Relaxed structures: YPdGa2Al4

One point defect at a time was put into YPdGa2Al4: Ga interstitial; Y interstitial. The perfect cell has 32 atoms. Its lattice was held, and the atoms relaxed.

A neutral Ga interstitial in YPdGa2Al4 (P4/mmm), 32-atom cell, relaxed in r2SCAN (VASP):
{"group": "I4/mmm", "cell": {"a": 8.349, "c": 16.589}, "sites": [["Al", "16n", 0, 0.2517, 0.0845], ["Al", "16n", 0, 0.2553, 0.408], ["Ga", "2b", 0, 0, 0.5], ["Ga", "4e", 0, 0, 0.1731], ["Ga", "4e", 0, 0, 0.3175], ["Ga", "8g", 0, 0.5, 0.179], ["Pd", "8h", 0.2477, 0.2477, 0.5], ["Y", "8f", 0.25, 0.25, 0.25]]}

A neutral Ga interstitial in YPdGa2Al4 (P4/mmm), 32-atom cell, relaxed in PBEsol (GPAW):
{"group": "I4/mmm", "cell": {"a": 8.304, "c": 16.757}, "sites": [["Al", "16n", 0, 0.2518, 0.0841], ["Al", "16n", 0, 0.2559, 0.4075], ["Ga", "2b", 0, 0, 0.5], ["Ga", "4e", 0, 0, 0.1738], ["Ga", "4e", 0, 0, 0.3167], ["Ga", "8g", 0, 0.5, 0.1799], ["Pd", "8h", 0.2468, 0.2468, 0.5], ["Y", "8f", 0.25, 0.25, 0.25]]}

A neutral Y interstitial in YPdGa2Al4 (P4/mmm), 32-atom cell, relaxed in r2SCAN (VASP):
{"group": "I4/mmm", "cell": {"a": 8.349, "c": 16.589}, "sites": [["Al", "16n", 0, 0.2434, 0.0878], ["Al", "16n", 0, 0.2782, 0.4119], ["Ga", "4e", 0, 0, 0.1844], ["Ga", "4e", 0, 0, 0.3287], ["Ga", "8g", 0, 0.5, 0.1803], ["Pd", "8h", 0.2461, 0.2461, 0], ["Y", "2b", 0, 0, 0.5], ["Y", "8f", 0.25, 0.25, 0.25]]}

A neutral Y interstitial in YPdGa2Al4 (P4/mmm), 32-atom cell, relaxed in PBEsol (GPAW):
{"group": "I4/mmm", "cell": {"a": 8.304, "c": 16.757}, "sites": [["Al", "16n", 0, 0.2429, 0.088], ["Al", "16n", 0, 0.2775, 0.412], ["Ga", "4e", 0, 0, 0.1861], ["Ga", "4e", 0, 0, 0.3293], ["Ga", "8g", 0, 0.5, 0.1811], ["Pd", "8h", 0.2462, 0.2462, 0], ["Y", "2b", 0, 0, 0.5], ["Y", "8f", 0.25, 0.25, 0.25]]}
